Relaxed structures: P6222 NbSi2(10-10) on I4/mmm Rb2CaH4(001)

4 cells of NbSi2(10-10) on 6 of Rb2CaH4(001), with [0001] along [1-10]; the film is strained by −1.1% and −4.1% in the plane and +1.4% along its normal. The learned potential PET-MAD placed the film on the substrate, for up to three pairs of terminations. DFT then relaxed up to 6 Å on each side of the interface, with the rest of the substrate held and the rest of the film rigid, and the same atoms of each slab alone.

The strained slab of P6222 NbSi2(10-10) alone (36 Nb and 72 Si atoms), relaxed in r2SCAN+rVV10:
108
Lattice="4.459 4.459 0 -13.3771 13.3771 0 0 0 25.6" pbc="T T F"
Si 1.742 5.498 6.818
Si -1.583 8.808 6.827
Si -4.925 12.165 6.828
Si -8.279 15.517 6.821
Si -2.672 3.608 6.888
Si -5.992 6.91 6.875
Si -9.349 10.282 6.883
Si -12.691 13.626 6.885
Nb -0.411 4.472 7.711
Nb -3.756 7.813 7.712
Nb -7.097 11.162 7.709
Nb -10.441 14.504 7.711
Si -1.074 2.112 8.24
Si -4.41 5.449 8.242
Si -11.105 12.146 8.245
Si 0.244 6.804 8.333
Si -7.766 8.81 8.258
Si -3.096 10.147 8.323
Si -6.437 13.491 8.33
Si -9.784 16.834 8.334
Si 1.263 2.803 8.793
Si -2.082 6.147 8.797
Si -5.427 9.491 8.792
Si -8.769 12.836 8.793
Nb -2.739 3.825 9.71
Nb 1.916 5.13 9.703
Nb -6.083 7.168 9.706
Nb -1.428 8.473 9.704
Nb -9.429 10.516 9.71
Nb -4.771 11.816 9.705
Nb -12.772 13.859 9.709
Nb -8.116 15.162 9.704
Si -0.41 4.475 10.46
Si -3.755 7.818 10.46
Si -7.099 11.163 10.459
Si -10.443 14.508 10.46
Si -1.107 2.194 11.138
Si -4.452 5.538 11.138
Si 0.287 6.756 11.146
Si -7.796 8.883 11.139
Si -3.057 10.101 11.144
Si -11.141 12.228 11.139
Si -6.401 13.445 11.145
Si -9.746 16.79 11.145
Nb 1.262 2.803 11.772
Nb -2.083 6.147 11.772
Nb -5.427 9.491 11.771
Nb -8.771 12.836 11.771
Si -2.697 3.787 12.467
Si 1.878 5.163 12.47
Si -6.041 7.131 12.467
Si -1.466 8.508 12.47
Si -9.385 10.476 12.467
Si -4.81 11.852 12.47
Si -12.73 13.82 12.467
Si -8.155 15.196 12.47
Si -0.411 4.477 13.131
Si -3.755 7.821 13.131
Si -7.1 11.165 13.131
Si -10.444 14.509 13.131
Nb -1.066 2.146 13.879
Nb -4.41 5.49 13.879
Nb 0.244 6.806 13.879
Nb -7.754 8.834 13.879
Nb -3.1 10.15 13.879
Nb -11.099 12.178 13.879
Nb -6.444 13.495 13.879
Nb -9.789 16.839 13.879
Si 1.261 2.803 14.691
Si -2.083 6.148 14.691
Si -5.428 9.492 14.691
Si -8.772 12.836 14.691
Si -2.791 3.845 15.355
Si 1.974 5.105 15.359
Si -6.135 7.189 15.355
Si -1.37 8.449 15.359
Si -9.48 10.533 15.355
Si -4.715 11.794 15.359
Si -12.824 13.878 15.355
Si -8.059 15.138 15.359
Nb -0.41 4.477 15.926
Nb -3.754 7.822 15.926
Nb -7.099 11.166 15.926
Nb -10.443 14.51 15.926
Si -0.998 2.154 16.74
Si -4.342 5.498 16.74
Si 0.18 6.796 16.745
Si -7.686 8.843 16.74
Si -3.165 10.14 16.745
Si -11.03 12.187 16.74
Si -6.509 13.485 16.745
Si -9.853 16.829 16.745
Si 1.263 2.807 17.32
Si -2.082 6.151 17.32
Si -5.426 9.495 17.32
Si -8.77 12.839 17.32
Nb -2.726 3.772 18.023
Nb 1.907 5.184 18.026
Nb -6.07 7.116 18.023
Nb -1.437 8.528 18.026
Nb -9.415 10.46 18.023
Nb -4.781 11.872 18.026
Nb -12.759 13.805 18.023
Nb -8.125 15.216 18.026
Si -0.408 4.473 18.723
Si -3.752 7.817 18.723
Si -7.097 11.162 18.723
Si -10.441 14.506 18.723
